Relaxed structures: P63/mcm Hf5Ge3(0001) on F-43m ZnSe(111)B

1 cell of Hf5Ge3(0001) on 4 of ZnSe(111)B, with [2-1-10] along [10-1]; the film is strained by +0.7% and +0.7% in the plane and −0.2% along its normal. The learned potential PET-MAD placed the film on the substrate, for up to three pairs of terminations. DFT then relaxed up to 6 Å on each side of the interface, with the rest of the substrate held and the rest of the film rigid, and the same atoms of each slab alone.

The interface (15 Ge, 25 Hf, 28 Se and 28 Zn atoms), relaxed in r2SCAN+rVV10:
96
Lattice="7.9828 0 0 3.9914 6.9133 0 0 0 50.4" pbc="T T F"
Se 9.933 5.75 7.39
Zn 9.974 3.702 8.908
Zn 8.177 6.793 8.938
Zn 11.704 6.755 8.863
Se 1.98 1.144 9.463
Zn 5.991 3.458 9.817
Se 3.992 4.61 10.046
Se 5.993 1.154 10.053
Se 7.986 4.613 10.067
Zn 1.994 1.152 12.117
Zn 5.989 1.159 12.47
Zn 3.996 4.604 12.464
Zn 7.978 4.607 12.479
Se 3.991 2.304 13.194
Se 7.983 2.304 13.194
Se 5.987 5.761 13.194
Se 9.979 5.761 13.194
Zn 3.991 2.304 15.638
Zn 7.983 2.304 15.638
Zn 5.987 5.761 15.638
Zn 9.979 5.761 15.638
Se 0 0 16.453
Se 3.991 0 16.453
Se 1.996 3.457 16.453
Se 5.987 3.457 16.453
Zn 0 0 18.897
Zn 3.991 0 18.897
Zn 1.996 3.457 18.897
Zn 5.987 3.457 18.897
Se 1.996 1.152 19.712
Se 5.987 1.152 19.712
Se 3.991 4.609 19.712
Se 7.983 4.609 19.712
Zn 1.996 1.152 22.156
Zn 5.987 1.152 22.156
Zn 3.991 4.609 22.156
Zn 7.983 4.609 22.156
Se 3.991 2.304 22.971
Se 7.983 2.304 22.971
Se 5.987 5.761 22.971
Se 9.979 5.761 22.971
Zn 8.027 2.402 25.364
Zn 6.059 5.673 25.399
Zn 3.984 2.316 25.462
Zn 9.871 5.679 25.458
Se 3.98 6.885 25.854
Se 3.939 0.005 26.299
Se 1.992 3.445 26.416
Se 6.057 3.427 26.401
Zn 0.613 0.6 27.988
Zn 3.142 0.674 28.594
Zn 7.113 2.985 28.674
Zn 1.591 2.737 28.996
Se 5.436 1.268 29.498
Se 4.612 5.383 29.462
Se 7.812 5.52 30.222
Hf 3.822 3.138 30.513
Hf 7.932 0.881 30.558
Hf 8.867 3.751 31.854
Hf 5.847 5.49 32.027
Hf 4.904 0.302 32.063
Ge 2.305 1.29 32.069
Ge 6.328 2.826 32.128
Ge 10.96 5.495 32.135
Hf 7.848 0.895 33.355
Hf 3.879 3.199 33.353
Ge 9.422 2.815 34.737
Hf 2.868 0.32 34.77
Ge 5.415 1.304 34.784
Hf 6.859 3.78 34.788
Ge 4.742 5.515 34.773
Hf 9.852 5.522 34.809
Hf 7.855 0.914 36.142
Hf 3.864 3.22 36.144
Hf 4.866 0.354 37.514
Ge 2.312 1.293 37.514
Ge 6.309 2.837 37.517
Hf 8.864 3.783 37.516
Hf 5.849 5.52 37.515
Ge 10.956 5.528 37.514
Hf 7.859 0.912 38.918
Hf 3.865 3.218 38.917
Hf 2.864 0.343 40.237
Hf 6.854 3.782 40.241
Hf 9.855 5.522 40.243
Ge 5.43 1.316 40.291
Ge 9.423 2.811 40.292
Ge 4.729 5.521 40.29
Hf 7.858 0.912 41.828
Hf 3.864 3.22 41.828
Hf 4.826 0.263 42.866
Hf 8.813 3.873 42.863
Hf 5.962 5.521 42.855
Ge 2.318 1.297 42.976
Ge 6.306 2.831 42.982
Ge 10.968 5.522 42.983

The strained slab of P63/mcm Hf5Ge3(0001) alone (15 Ge and 25 Hf atoms), relaxed in r2SCAN+rVV10:
40
Lattice="7.9828 0 0 3.9914 6.9133 0 0 0 25.6" pbc="T T F"
Hf 7.92 0.95 6.648
Hf 3.834 3.195 6.648
Ge 6.303 2.788 7.812
Ge 11.034 5.518 7.808
Ge 2.316 1.326 7.888
Hf 4.888 0.304 8.204
Hf 8.844 3.847 8.153
Hf 5.909 5.502 8.206
Hf 7.875 0.893 9.36
Hf 3.903 3.21 9.361
Hf 2.897 0.32 10.783
Ge 5.447 1.287 10.793
Ge 9.448 2.8 10.755
Hf 6.873 3.754 10.768
Ge 4.776 5.508 10.794
Hf 9.909 5.507 10.766
Hf 7.88 0.905 12.141
Hf 3.889 3.21 12.142
Hf 4.891 0.345 13.512
Ge 2.336 1.284 13.513
Ge 6.334 2.827 13.516
Hf 8.889 3.774 13.515
Hf 5.873 5.511 13.514
Ge 10.98 5.519 13.512
Hf 7.884 0.903 14.916
Hf 3.89 3.209 14.916
Hf 2.888 0.334 16.235
Hf 6.878 3.773 16.24
Hf 9.88 5.513 16.241
Ge 5.455 1.307 16.29
Ge 9.448 2.802 16.29
Ge 4.754 5.512 16.288
Hf 7.883 0.903 17.827
Hf 3.889 3.21 17.826
Hf 4.85 0.253 18.865
Hf 8.838 3.863 18.862
Hf 5.987 5.512 18.853
Ge 2.343 1.288 18.975
Ge 6.331 2.822 18.981
Ge 10.993 5.513 18.981

The interface (15 Ge, 25 Hf, 28 Se and 28 Zn atoms), relaxed in r2SCAN+rVV10:
96
Lattice="7.9828 0 0 3.9914 6.9133 0 0 0 48" pbc="T T F"
Zn 7.977 2.47 6.734
Zn 6.133 5.679 6.73
Zn 9.837 5.685 6.732
Se 0.002 0.001 6.845
Se 3.99 0.205 6.803
Se 2.165 3.359 6.801
Se 5.807 3.357 6.799
Zn 3.992 0.012 9.249
Zn 2.005 3.452 9.249
Zn 5.976 3.452 9.247
Zn 0.001 0.002 9.331
Se 1.999 1.155 10.111
Se 5.983 1.155 10.111
Se 3.99 4.605 10.111
Se 7.981 4.609 10.092
Zn 1.996 1.152 12.55
Zn 5.987 1.152 12.55
Zn 3.991 4.609 12.55
Zn 7.983 4.609 12.55
Se 3.991 2.304 13.364
Se 7.983 2.304 13.364
Se 5.987 5.761 13.364
Se 9.979 5.761 13.364
Zn 3.991 2.304 15.809
Zn 7.983 2.304 15.809
Zn 5.987 5.761 15.809
Zn 9.979 5.761 15.809
Se 0 0 16.623
Se 3.991 0 16.623
Se 1.996 3.457 16.623
Se 5.987 3.457 16.623
Zn 0 0 19.068
Zn 3.991 0 19.068
Zn 1.996 3.457 19.068
Zn 5.987 3.457 19.068
Se 1.996 1.152 19.882
Se 5.987 1.152 19.882
Se 3.991 4.609 19.882
Se 7.983 4.609 19.882
Zn 1.996 1.152 22.327
Zn 5.987 1.152 22.327
Zn 3.991 4.609 22.327
Zn 7.983 4.609 22.327
Se 3.98 2.303 23.089
Se 5.97 5.775 23.132
Se 8.001 2.284 23.172
Se 9.99 5.778 23.174
Zn 3.924 2.317 25.521
Zn 8.011 2.205 25.642
Zn 5.924 5.823 25.57
Zn 10.041 5.824 25.619
Se 5.98 3.445 26.139
Se 3.964 0.031 26.375
Se 9.984 3.511 26.418
Se 4.031 6.899 26.824
Zn 6.26 3.261 28.483
Hf 2.796 4.482 28.817
Hf 6.851 6.789 28.823
Ge 1.949 2.225 30.106
Ge 9.236 6.446 30.117
Ge 5.189 5.013 30.175
Hf 7.732 0.634 30.291
Hf 4.741 2.227 30.504
Hf 7.843 4.012 30.512
Hf 2.775 4.562 31.65
Hf 6.803 6.885 31.653
Hf 5.757 0.533 33.035
Hf 8.805 2.292 33.035
Hf 5.771 4.025 33.034
Ge 4.341 6.501 32.975
Ge 3.654 2.293 33.083
Ge 8.332 4.994 33.086
Hf 2.773 0.003 34.422
Hf 2.773 4.611 34.42
Hf 7.773 0.567 35.794
Ge 1.881 2.312 35.792
Hf 4.757 2.304 35.793
Hf 7.766 4.052 35.792
Ge 5.212 4.99 35.792
Ge 9.209 6.534 35.795
Hf 2.773 0.002 37.195
Hf 2.776 4.61 37.196
Hf 5.762 0.566 38.52
Hf 8.764 2.306 38.521
Hf 5.764 4.04 38.515
Ge 3.637 2.305 38.568
Ge 8.33 5.013 38.569
Ge 4.34 6.508 38.57
Hf 2.772 0.003 40.106
Hf 2.775 4.609 40.107
Hf 7.722 0.656 41.141
Hf 4.87 2.305 41.133
Hf 7.726 3.96 41.144
Ge 1.894 2.306 41.261
Ge 5.218 4.994 41.255
Ge 9.206 6.529 41.26

The interface (15 Ge, 25 Hf, 28 Se and 28 Zn atoms), relaxed in r2SCAN+rVV10:
96
Lattice="7.9828 0 0 3.9914 6.9133 0 0 0 50.4" pbc="T T F"
Zn 7.977 2.47 7.616
Zn 6.133 5.679 7.612
Zn 9.837 5.685 7.615
Se 0.002 0.001 7.727
Se 3.99 0.205 7.685
Se 2.165 3.359 7.683
Se 5.807 3.357 7.682
Zn 3.992 0.012 10.131
Zn 2.005 3.452 10.131
Zn 5.976 3.452 10.129
Zn 0.001 0.002 10.214
Se 1.999 1.155 10.994
Se 5.983 1.155 10.994
Se 3.99 4.605 10.994
Se 7.981 4.609 10.974
Zn 1.996 1.152 13.432
Zn 5.987 1.152 13.432
Zn 3.991 4.609 13.432
Zn 7.983 4.609 13.432
Se 3.991 2.304 14.247
Se 7.983 2.304 14.247
Se 5.987 5.761 14.247
Se 9.979 5.761 14.247
Zn 3.991 2.304 16.691
Zn 7.983 2.304 16.691
Zn 5.987 5.761 16.691
Zn 9.979 5.761 16.691
Se 0 0 17.506
Se 3.991 0 17.506
Se 1.996 3.457 17.506
Se 5.987 3.457 17.506
Zn 0 0 19.95
Zn 3.991 0 19.95
Zn 1.996 3.457 19.95
Zn 5.987 3.457 19.95
Se 1.996 1.152 20.765
Se 5.987 1.152 20.765
Se 3.991 4.609 20.765
Se 7.983 4.609 20.765
Zn 1.996 1.152 23.209
Zn 5.987 1.152 23.209
Zn 3.991 4.609 23.209
Zn 7.983 4.609 23.209
Se 3.986 2.278 23.978
Se 8.007 2.314 23.982
Se 5.965 5.776 23.978
Se 9.977 5.76 24.124
Zn 4.021 2.129 26.401
Zn 8.125 2.42 26.405
Zn 5.832 5.827 26.401
Zn 9.989 5.768 26.621
Se 5.989 3.459 26.959
Se 7.926 0.203 27.411
Se 2.209 3.416 27.413
Se 7.845 6.755 27.413
Hf 1.997 1.162 29.108
Zn 5.987 3.441 29.291
Ge 4.452 1.581 30.468
Ge 8.387 3.046 30.477
Ge 5.145 5.705 30.456
Hf 6.994 0.466 30.593
Hf 2.903 4.061 30.58
Hf 8.052 5.809 30.599
Hf 1.998 1.128 31.825
Hf 5.993 3.452 31.86
Hf 4.985 0.569 33.229
Hf 8.964 3.977 33.243
Hf 4.04 5.745 33.24
Ge 7.53 1.519 33.259
Ge 3.566 3.05 33.256
Ge 6.885 5.741 33.269
Hf 1.992 1.135 34.586
Hf 5.997 3.443 34.632
Hf 6.991 0.58 36.005
Ge 4.436 1.518 36.006
Ge 8.434 3.062 36.009
Hf 3.006 4.009 36.007
Hf 7.973 5.745 36.007
Ge 5.097 5.753 36.005
Hf 1.998 1.139 37.38
Hf 5.988 3.445 37.378
Hf 4.965 0.586 38.769
Ge 7.527 1.548 38.761
Ge 3.579 3.059 38.761
Hf 8.971 3.984 38.772
Ge 6.861 5.724 38.762
Hf 4.023 5.758 38.77
Hf 1.998 1.14 40.113
Hf 5.984 3.448 40.342
Hf 6.954 0.515 41.321
Hf 2.968 4.085 41.316
Hf 8.05 5.745 41.318
Ge 4.392 1.552 41.566
Ge 8.425 3.013 41.565
Ge 5.154 5.777 41.575
Hf 1.994 1.152 42.85

The strained slab of P63/mcm Hf5Ge3(0001) alone (15 Ge and 25 Hf atoms), relaxed in r2SCAN+rVV10:
40
Lattice="7.9828 0 0 3.9914 6.9133 0 0 0 26.88" pbc="T T F"
Hf 2.016 1.138 6.655
Ge 4.426 1.532 7.82
Ge 8.434 3.026 7.797
Ge 5.136 5.751 7.802
Hf 6.969 0.512 8.133
Hf 2.975 4.072 8.141
Hf 8.05 5.736 8.158
Hf 5.993 3.446 9.092
Hf 2.006 1.132 9.318
Hf 4.984 0.56 10.692
Ge 7.525 1.542 10.682
Ge 3.593 3.044 10.698
Hf 8.971 3.98 10.684
Hf 4.033 5.747 10.696
Ge 6.865 5.722 10.707
Hf 1.994 1.136 12.049
Hf 6 3.438 12.042
Hf 6.993 0.579 13.442
Ge 4.439 1.517 13.443
Ge 8.436 3.061 13.446
Hf 3.009 4.008 13.445
Hf 7.976 5.744 13.444
Ge 5.1 5.752 13.442
Hf 2 1.138 14.817
Hf 5.991 3.444 14.815
Hf 4.968 0.585 16.206
Ge 7.529 1.547 16.198
Ge 3.581 3.058 16.198
Hf 8.974 3.983 16.209
Ge 6.864 5.723 16.199
Hf 4.025 5.757 16.207
Hf 2 1.139 17.551
Hf 5.987 3.446 17.779
Hf 6.956 0.514 18.759
Hf 2.971 4.084 18.754
Hf 8.053 5.743 18.755
Ge 4.394 1.551 19.003
Ge 8.428 3.012 19.002
Ge 5.157 5.776 19.013
Hf 1.997 1.151 20.288
